Relaxed surfaces of Hf5O2 (C2/c)

Miller indices refer to the conventional cell with roughly a = 14.1 Å, b = 5.6 Å, c = 6.0 Å, beta = 104.8°. A slab's termination, or an adsorbate's site, needn't be the most stable one. Unless it was free, the lattice is the bulk crystal's, which may come from another functional.

A (100) slab with H added as an adsorbate (1 H, 20 Hf and 8 O atoms), relaxed in r2SCAN with the first 20 atoms held:
29
Lattice="5.6181 0 0 0 6.007 0 0 0 27.1824" pbc="T T F"
Hf 0.391 2.258 6.442
Hf 5.227 5.262 6.442
O 4.26 1.151 6.845
O 1.358 4.154 6.845
Hf 2.369 0.175 7.472
Hf 3.249 3.178 7.472
Hf 5.115 0.961 8.983
Hf 0.503 3.965 8.983
Hf 2.336 1.796 10.298
Hf 3.282 4.799 10.298
O 4.231 0.722 11.01
O 1.387 3.725 11.01
Hf 5.145 2.667 11.67
Hf 0.473 5.67 11.67
Hf 3.282 0.458 13.012
Hf 2.336 3.461 13.012
O 4.196 2.403 13.672
O 1.422 5.406 13.672
Hf 0.473 1.329 14.384
Hf 5.145 4.332 14.384
Hf 3.315 2.147 15.692
Hf 2.311 5.16 15.695
Hf 0.461 2.979 17.187
Hf 5.229 5.941 17.244
O 4.172 1.984 17.806
O 1.489 4.964 17.839
Hf 3.262 3.895 18.219
Hf 2.482 0.854 18.251
H 0.6 1.27 18.479

A (100) slab with N added as an adsorbate (20 Hf, 1 N and 8 O atoms), relaxed in r2SCAN with the first 20 atoms held:
29
Lattice="5.6181 0 0 0 6.007 0 0 0 27.1824" pbc="T T F"
Hf 0.391 2.258 6.442
Hf 5.227 5.262 6.442
O 4.26 1.151 6.845
O 1.358 4.154 6.845
Hf 2.369 0.175 7.472
Hf 3.249 3.178 7.472
Hf 5.115 0.961 8.983
Hf 0.503 3.965 8.983
Hf 2.336 1.796 10.298
Hf 3.282 4.799 10.298
O 4.231 0.722 11.01
O 1.387 3.725 11.01
Hf 5.145 2.667 11.67
Hf 0.473 5.67 11.67
Hf 3.282 0.458 13.012
Hf 2.336 3.461 13.012
O 4.196 2.403 13.672
O 1.422 5.406 13.672
Hf 0.473 1.329 14.384
Hf 5.145 4.332 14.384
Hf 3.289 2.184 15.687
Hf 2.274 5.116 15.697
Hf 5.11 0.015 17.107
Hf 0.349 3.021 17.345
O 1.361 5.084 17.786
O 4.113 2.024 17.862
Hf 2.316 0.887 18.297
Hf 3.057 3.827 18.388
N 1.593 2.635 19.025

A (100) slab with S added as an adsorbate (40 Hf, 16 O and 1 S atoms), relaxed in r2SCAN with the first 28 atoms held:
57
Lattice="5.6181 6.007 0 -5.6181 6.007 0 0 0 27.1824" pbc="T T F"
Hf 0.391 2.258 6.442
Hf -0.391 5.262 6.442
Hf 0.391 8.265 6.442
Hf -0.391 11.269 6.442
O 1.358 4.154 6.845
O -1.358 7.158 6.845
O 4.26 7.158 6.845
O 1.358 10.161 6.845
Hf -2.369 3.178 7.472
Hf -3.249 6.182 7.472
Hf 2.369 6.182 7.472
Hf -2.369 9.185 7.472
Hf -0.503 0.961 8.983
Hf 0.503 3.965 8.983
Hf -0.503 6.968 8.983
Hf 0.503 9.972 8.983
Hf -2.336 4.799 10.298
Hf 3.282 4.799 10.298
Hf -3.282 7.803 10.298
Hf 2.336 7.803 10.298
O 1.387 3.725 11.01
O -1.387 6.729 11.01
O 4.231 6.729 11.01
O 1.387 9.732 11.01
Hf -0.473 2.667 11.67
Hf -5.145 5.67 11.67
Hf 0.473 5.67 11.67
Hf -0.473 8.674 11.67
Hf 2.337 3.465 13.012
Hf -2.333 6.458 13.008
Hf 3.285 6.461 13.008
Hf 2.335 9.469 13.015
O -1.423 2.411 13.668
O -4.199 5.403 13.673
O 1.426 5.406 13.68
O -1.427 8.41 13.673
Hf 0.476 1.328 14.374
Hf -0.479 4.34 14.393
Hf 0.478 7.335 14.379
Hf -0.466 10.336 14.394
Hf -3.289 5.197 15.703
Hf 2.311 5.164 15.703
Hf 3.337 8.145 15.686
Hf -2.293 8.155 15.698
Hf 0.457 2.971 17.176
Hf 5.221 5.972 17.224
Hf 0.463 8.975 17.187
Hf -0.422 5.972 17.278
O -1.423 1.969 17.824
O -4.126 4.991 17.806
O -1.427 8.04 17.792
O 1.466 4.981 17.86
Hf 3.22 3.869 18.234
Hf 2.426 6.882 18.235
Hf -2.353 3.85 18.271
Hf -3.165 6.852 18.332
S -1.507 5.652 19.756

A (510) slab with S added as an adsorbate (40 Hf, 16 O and 1 S atoms), relaxed in r2SCAN with the first 29 atoms held:
57
Lattice="6.007 0 0 -1.7778 15.5954 0 0 0 24.8192" pbc="T T F"
O 4.203 3.727 6.496
O 1.144 1.135 7.282
Hf -0.036 3.062 7.298
O 3.684 10.58 7.297
Hf 5.241 0.062 7.416
Hf 0.943 6.322 7.433
Hf 1.771 9.461 7.424
Hf 2.659 12.554 7.364
Hf 3.06 2.342 7.539
Hf 4.004 5.39 7.695
Hf -0.316 11.656 7.744
Hf 0.473 14.826 7.737
Hf 4.806 8.646 7.829
O 2.39 14.286 8.693
O 0.719 8.073 8.78
Hf 0.962 1.255 9.692
Hf 1.775 4.389 9.652
Hf 4.334 13.725 9.726
Hf 2.665 7.496 9.756
Hf 3.47 10.622 9.752
O 3.731 5.548 9.919
O -0.588 11.75 9.942
Hf 4.798 3.52 10.141
Hf 1.339 12.881 10.09
Hf 3.939 0.381 10.154
Hf -0.328 6.653 10.166
Hf 0.461 9.776 10.197
O 0.712 2.949 11.165
O 2.413 9.253 11.154
Hf 2.662 2.415 12.13
Hf 3.46 5.544 12.152
Hf 4.333 8.677 12.178
Hf -0.81 11.82 12.178
Hf 0.015 14.913 12.25
O 3.711 0.455 12.396
O -0.601 6.652 12.402
Hf 3.017 14.067 12.537
Hf 5.657 1.578 12.559
Hf 0.465 4.703 12.564
Hf 2.166 10.946 12.639
Hf 1.355 7.807 12.662
O 2.412 4.125 13.539
O -1.044 13.506 13.639
Hf 4.332 3.539 14.484
Hf 3.447 0.47 14.634
Hf 5.144 6.82 14.63
Hf 0.876 13.008 14.664
Hf 0.069 9.875 14.771
Hf 1.362 2.721 14.881
Hf 2.193 5.875 14.884
Hf 3.875 12.168 14.94
Hf -1.354 15.243 14.948
O 5.465 1.662 15.001
Hf 3.174 9.136 15.013
O 1.98 11.011 15.021
O 4.942 8.48 15.824
S 2.69 14.137 16.27

A (510) slab with S added as an adsorbate (40 Hf, 16 O and 1 S atoms), relaxed in r2SCAN with the first 29 atoms held:
57
Lattice="6.007 0 0 -1.7778 15.5954 0 0 0 24.8192" pbc="T T F"
O 4.203 3.727 6.496
O 1.144 1.135 7.282
Hf -0.036 3.062 7.298
O 3.684 10.58 7.297
Hf 5.241 0.062 7.416
Hf 0.943 6.322 7.433
Hf 1.771 9.461 7.424
Hf 2.659 12.554 7.364
Hf 3.06 2.342 7.539
Hf 4.004 5.39 7.695
Hf -0.316 11.656 7.744
Hf 0.473 14.826 7.737
Hf 4.806 8.646 7.829
O 2.39 14.286 8.693
O 0.719 8.073 8.78
Hf 0.962 1.255 9.692
Hf 1.775 4.389 9.652
Hf 4.334 13.725 9.726
Hf 2.665 7.496 9.756
Hf 3.47 10.622 9.752
O 3.731 5.548 9.919
O -0.588 11.75 9.942
Hf 4.798 3.52 10.141
Hf 1.339 12.881 10.09
Hf 3.939 0.381 10.154
Hf -0.328 6.653 10.166
Hf 0.461 9.776 10.197
O 0.712 2.949 11.165
O 2.413 9.253 11.154
Hf 2.665 2.439 12.117
Hf 3.456 5.554 12.145
Hf 4.334 8.675 12.179
Hf -0.797 11.825 12.173
Hf 0.018 14.911 12.255
O 3.71 0.449 12.386
O -0.607 6.655 12.39
Hf 5.66 1.592 12.567
Hf 0.464 4.712 12.554
Hf 1.344 7.806 12.645
Hf 2.154 10.926 12.618
Hf 3.02 14.083 12.654
O 2.41 4.154 13.53
O -1.045 13.508 13.636
Hf 4.331 3.593 14.482
Hf 3.455 0.669 14.555
Hf 5.146 6.801 14.614
Hf 0.865 12.901 14.604
Hf 0.056 9.824 14.707
Hf 1.366 2.797 14.909
Hf 2.185 5.912 14.874
O 5.463 1.666 15.022
Hf 3.162 9.1 15.038
O 1.967 11.026 15.025
Hf 3.873 12.102 14.968
Hf -1.291 15.339 15.006
O 4.923 8.464 15.818
S -0.793 13.487 16.597

A (510) slab with S added as an adsorbate (40 Hf, 16 O and 1 S atoms), relaxed in r2SCAN with the first 29 atoms held:
57
Lattice="6.007 0 0 -1.7778 15.5954 0 0 0 24.8192" pbc="T T F"
O 4.203 3.727 6.496
O 1.144 1.135 7.282
Hf -0.036 3.062 7.298
O 3.684 10.58 7.297
Hf 5.241 0.062 7.416
Hf 0.943 6.322 7.433
Hf 1.771 9.461 7.424
Hf 2.659 12.554 7.364
Hf 3.06 2.342 7.539
Hf 4.004 5.39 7.695
Hf -0.316 11.656 7.744
Hf 0.473 14.826 7.737
Hf 4.806 8.646 7.829
O 2.39 14.286 8.693
O 0.719 8.073 8.78
Hf 0.962 1.255 9.692
Hf 1.775 4.389 9.652
Hf 4.334 13.725 9.726
Hf 2.665 7.496 9.756
Hf 3.47 10.622 9.752
O 3.731 5.548 9.919
O -0.588 11.75 9.942
Hf 4.798 3.52 10.141
Hf 1.339 12.881 10.09
Hf 3.939 0.381 10.154
Hf -0.328 6.653 10.166
Hf 0.461 9.776 10.197
O 0.712 2.949 11.165
O 2.413 9.253 11.154
Hf 2.666 2.428 12.13
Hf 3.45 5.557 12.143
Hf 4.332 8.683 12.183
Hf -0.803 11.819 12.159
Hf 0.011 14.919 12.253
O 3.73 0.451 12.394
O -0.613 6.662 12.392
Hf 5.681 1.585 12.592
Hf 0.456 4.717 12.555
Hf 1.341 7.817 12.649
Hf 2.156 10.937 12.624
Hf 3.019 14.066 12.599
O 2.387 4.148 13.522
O -1.066 13.5 13.62
Hf 4.319 3.605 14.456
Hf 0.854 12.899 14.55
Hf 3.488 0.577 14.587
Hf 5.141 6.807 14.617
Hf 0.056 9.84 14.766
O 5.366 1.656 14.916
Hf 2.182 5.927 14.871
Hf 3.891 12.108 14.905
Hf 1.353 2.834 14.964
Hf 3.156 9.121 15.031
O 1.965 11.043 15.04
Hf -1.313 15.185 15.024
O 4.924 8.462 15.826
S 1.939 0.948 16.545

A (510) slab with S added as an adsorbate (40 Hf, 16 O and 1 S atoms), relaxed in r2SCAN with the first 29 atoms held:
57
Lattice="6.007 0 0 -1.7778 15.5954 0 0 0 24.8192" pbc="T T F"
O 4.203 3.727 6.496
O 1.144 1.135 7.282
Hf -0.036 3.062 7.298
O 3.684 10.58 7.297
Hf 5.241 0.062 7.416
Hf 0.943 6.322 7.433
Hf 1.771 9.461 7.424
Hf 2.659 12.554 7.364
Hf 3.06 2.342 7.539
Hf 4.004 5.39 7.695
Hf -0.316 11.656 7.744
Hf 0.473 14.826 7.737
Hf 4.806 8.646 7.829
O 2.39 14.286 8.693
O 0.719 8.073 8.78
Hf 0.962 1.255 9.692
Hf 1.775 4.389 9.652
Hf 4.334 13.725 9.726
Hf 2.665 7.496 9.756
Hf 3.47 10.622 9.752
O 3.731 5.548 9.919
O -0.588 11.75 9.942
Hf 4.798 3.52 10.141
Hf 1.339 12.881 10.09
Hf 3.939 0.381 10.154
Hf -0.328 6.653 10.166
Hf 0.461 9.776 10.197
O 0.712 2.949 11.165
O 2.413 9.253 11.154
Hf 2.661 2.425 12.109
Hf 3.446 5.551 12.161
Hf 4.342 8.654 12.209
Hf -0.814 11.858 12.156
Hf 0 14.931 12.214
O 3.708 0.463 12.373
O -0.577 6.669 12.427
Hf 5.653 1.576 12.552
Hf 0.458 4.691 12.564
Hf 1.359 7.796 12.611
Hf 2.21 10.92 12.639
Hf 3.014 14.083 12.583
O 2.387 4.112 13.535
O -1.072 13.527 13.616
Hf 4.33 3.559 14.463
Hf 0.043 9.998 14.541
Hf 0.882 12.994 14.528
Hf 3.447 0.539 14.568
Hf 5.069 6.666 14.59
Hf 1.344 2.699 14.884
Hf -1.305 15.257 14.941
O 5.432 1.622 15.029
Hf 2.196 5.782 15.001
O 1.918 11.059 14.956
Hf 3.91 12.194 14.997
Hf 2.96 8.988 15.069
O 3.422 7.166 15.831
S 4.51 10.279 16.543

A (510) slab (40 Hf and 16 O atoms), relaxed in r2SCAN with the first 29 atoms held:
56
Lattice="6.007 0 0 -1.7778 15.5954 0 0 0 24.8192" pbc="T T F"
O 4.203 3.727 6.496
O 1.144 1.135 7.282
Hf -0.036 3.062 7.298
O 3.684 10.58 7.297
Hf 5.241 0.062 7.416
Hf 0.943 6.322 7.433
Hf 1.771 9.461 7.424
Hf 2.659 12.554 7.364
Hf 3.06 2.342 7.539
Hf 4.004 5.39 7.695
Hf -0.316 11.656 7.744
Hf 0.473 14.826 7.737
Hf 4.806 8.646 7.829
O 2.39 14.286 8.693
O 0.719 8.073 8.78
Hf 0.962 1.255 9.692
Hf 1.775 4.389 9.652
Hf 4.334 13.725 9.726
Hf 2.665 7.496 9.756
Hf 3.47 10.622 9.752
O 3.731 5.548 9.919
O -0.588 11.75 9.942
Hf 4.798 3.52 10.141
Hf 1.339 12.881 10.09
Hf 3.939 0.381 10.154
Hf -0.328 6.653 10.166
Hf 0.461 9.776 10.197
O 0.712 2.949 11.165
O 2.413 9.253 11.154
Hf 2.663 2.425 12.115
Hf 3.45 5.553 12.171
Hf 4.348 8.656 12.188
Hf -0.811 11.87 12.155
Hf -0.001 14.929 12.229
O 3.712 0.453 12.379
O -0.576 6.667 12.425
Hf 5.659 1.573 12.559
Hf 0.465 4.696 12.57
Hf 1.372 7.8 12.616
Hf 2.193 10.916 12.631
Hf 3.009 14.069 12.594
O 2.391 4.12 13.55
O -1.06 13.518 13.629
Hf 4.328 3.557 14.472
Hf -0.007 10.005 14.492
Hf 3.439 0.537 14.576
Hf 5.09 6.709 14.595
Hf 0.869 12.964 14.577
Hf 1.346 2.699 14.888
Hf 3.896 12.119 14.94
O 5.433 1.609 15.013
Hf 2.203 5.824 15.008
Hf 3.005 9.012 14.975
O 1.985 11.02 15.02
Hf -1.324 15.226 14.953
O 3.442 7.22 15.821

A (510) slab with H added as an adsorbate (1 H, 40 Hf and 16 O atoms), relaxed in r2SCAN with the first 29 atoms held:
57
Lattice="6.007 0 0 -1.7778 15.5954 0 0 0 24.8192" pbc="T T F"
O 4.203 3.727 6.496
O 1.144 1.135 7.282
Hf -0.036 3.062 7.298
O 3.684 10.58 7.297
Hf 5.241 0.062 7.416
Hf 0.943 6.322 7.433
Hf 1.771 9.461 7.424
Hf 2.659 12.554 7.364
Hf 3.06 2.342 7.539
Hf 4.004 5.39 7.695
Hf -0.316 11.656 7.744
Hf 0.473 14.826 7.737
Hf 4.806 8.646 7.829
O 2.39 14.286 8.693
O 0.719 8.073 8.78
Hf 0.962 1.255 9.692
Hf 1.775 4.389 9.652
Hf 4.334 13.725 9.726
Hf 2.665 7.496 9.756
Hf 3.47 10.622 9.752
O 3.731 5.548 9.919
O -0.588 11.75 9.942
Hf 4.798 3.52 10.141
Hf 1.339 12.881 10.09
Hf 3.939 0.381 10.154
Hf -0.328 6.653 10.166
Hf 0.461 9.776 10.197
O 0.712 2.949 11.165
O 2.413 9.253 11.154
Hf 2.667 2.43 12.111
Hf 3.448 5.557 12.173
Hf 4.348 8.658 12.189
Hf -0.81 11.869 12.156
Hf -0.006 14.923 12.222
O 3.718 0.453 12.383
O -0.579 6.667 12.423
Hf 5.669 1.575 12.564
Hf 0.464 4.704 12.563
Hf 1.371 7.799 12.616
Hf 2.188 10.911 12.635
Hf 2.999 14.062 12.583
O 2.381 4.119 13.558
O -1.078 13.521 13.635
Hf 4.33 3.555 14.471
Hf -0.016 9.999 14.491
Hf 3.448 0.528 14.552
Hf 5.092 6.717 14.596
Hf 0.86 12.96 14.571
Hf 1.341 2.725 14.886
Hf 3.888 12.112 14.943
O 5.418 1.613 15.001
Hf 2.201 5.833 15.006
Hf 3 9.009 14.975
O 1.974 11.018 15.02
Hf -1.345 15.21 14.954
H 1.817 0.92 15.773
O 3.444 7.221 15.826
